Relaxed structures from a DFT study of the aqueous cleavage of the Si-O bond of Si(OH)-O at a corner of the cage Si4O6, whose other corners bear H (a cluster model of SiO2) by HF with H3O⁺; 3 further explicit waters, its parts already together

They can include metastable forms and fragments. Learned potentials proposed many of the starting structures.

The reactants' complex (1 F, 14 H, 11 O and 4 Si atoms, charge +1, singlet), relaxed in B3LYP-D4 in a continuum of water:
30
pbc="F F F"
O 1.01 1.906 1.101
Si -0.391 1.492 0.481
O -1.088 0.142 1.161
Si -2.575 -0.359 0.6
O -2.35 -0.557 -1.03
Si -1.771 0.722 -1.91
O -2.793 1.978 -1.57
Si -3.053 2.389 0.018
O -3.542 0.978 0.742
O -1.533 2.666 0.624
O -0.34 1.127 -1.149
F 3.085 0.664 0.28
O 0.585 -1.472 2.739
O 2.111 0.117 -1.892
O 1.471 -2.346 -1.288
O 2.491 -1.638 1.077
H 1.869 1.455 0.833
H -3.083 -1.54 1.28
H -1.608 0.446 -3.328
H -3.973 3.501 0.2
H 2.788 -0.691 0.827
H -0.072 -0.884 2.312
H 0.836 -1.029 3.566
H 0.508 -2.481 -1.3
H 2.617 0.384 -1.008
H 1.887 -0.866 -1.783
H 1.237 0.581 -1.832
H 1.853 -3.098 -1.771
H 2.097 -2.023 0.24
H 1.728 -1.564 1.781

The products' complex (1 F, 14 H, 11 O and 4 Si atoms, charge +1, singlet), relaxed in B3LYP-D4 in a continuum of water:
30
pbc="F F F"
O 2.228 -1.724 0.131
Si 2.542 -0.402 -0.714
O 1.29 0.06 -1.678
Si 0.644 1.57 -1.938
O 1.812 2.611 -1.405
Si 2.337 2.432 0.157
O 0.977 2.492 1.075
Si -0.596 2.178 0.696
O -0.615 1.759 -0.906
O -1.062 0.92 1.621
O 2.933 0.894 0.201
F 3.781 -0.755 -1.656
O 0.231 -1.49 1.874
O -0.749 -1.979 -2.013
O -3.32 -0.409 0.908
O -1.658 -2.362 0.332
H -0.906 -2.128 0.976
H 0.265 1.761 -3.33
H 3.331 3.416 0.562
H -1.429 3.364 0.899
H 0.335 -1.815 2.783
H -0.1 -0.561 1.934
H -1.94 0.495 1.433
H -3.992 -0.606 1.582
H -0.391 -2.783 -2.421
H 0.001 -1.354 -1.966
H -3.802 -0.008 0.166
H -2.372 -1.666 0.495
H -1.29 -2.224 -0.627
H 1.516 -1.683 0.83

An intermediate (1 F, 14 H, 11 O and 4 Si atoms, charge +1, singlet), relaxed in B3LYP-D4 in a continuum of water:
30
pbc="F F F"
O 1.102 0.384 1.65
Si 0.001 1.139 0.618
O 1.375 1.888 -0.215
Si 1.303 2.854 -1.515
O 0.478 1.976 -2.673
Si -0.944 1.306 -2.162
O -1.842 2.578 -1.594
Si -1.179 3.587 -0.444
O 0.256 4.088 -1.11
O -0.801 2.612 0.817
O -0.579 0.396 -0.825
F -1.217 0.347 1.523
O 1.655 -3.028 -0.255
O -0.786 -2.206 -0.758
O -1.577 -2.294 1.713
O 1.003 -2.123 2.141
H 2.02 0.626 1.447
H 2.582 3.352 -2.01
H -1.624 0.531 -3.192
H -2.06 4.693 -0.092
H 1.845 -3.974 -0.373
H 0.016 -2.333 2.137
H 2.374 -2.553 -0.705
H -1.739 -1.331 1.813
H 0.161 -2.552 -0.679
H -0.723 -1.197 -0.843
H -1.212 -2.37 0.15
H -2.308 -2.769 2.14
H 1.361 -2.527 1.29
H 1.057 -1.1 2.006
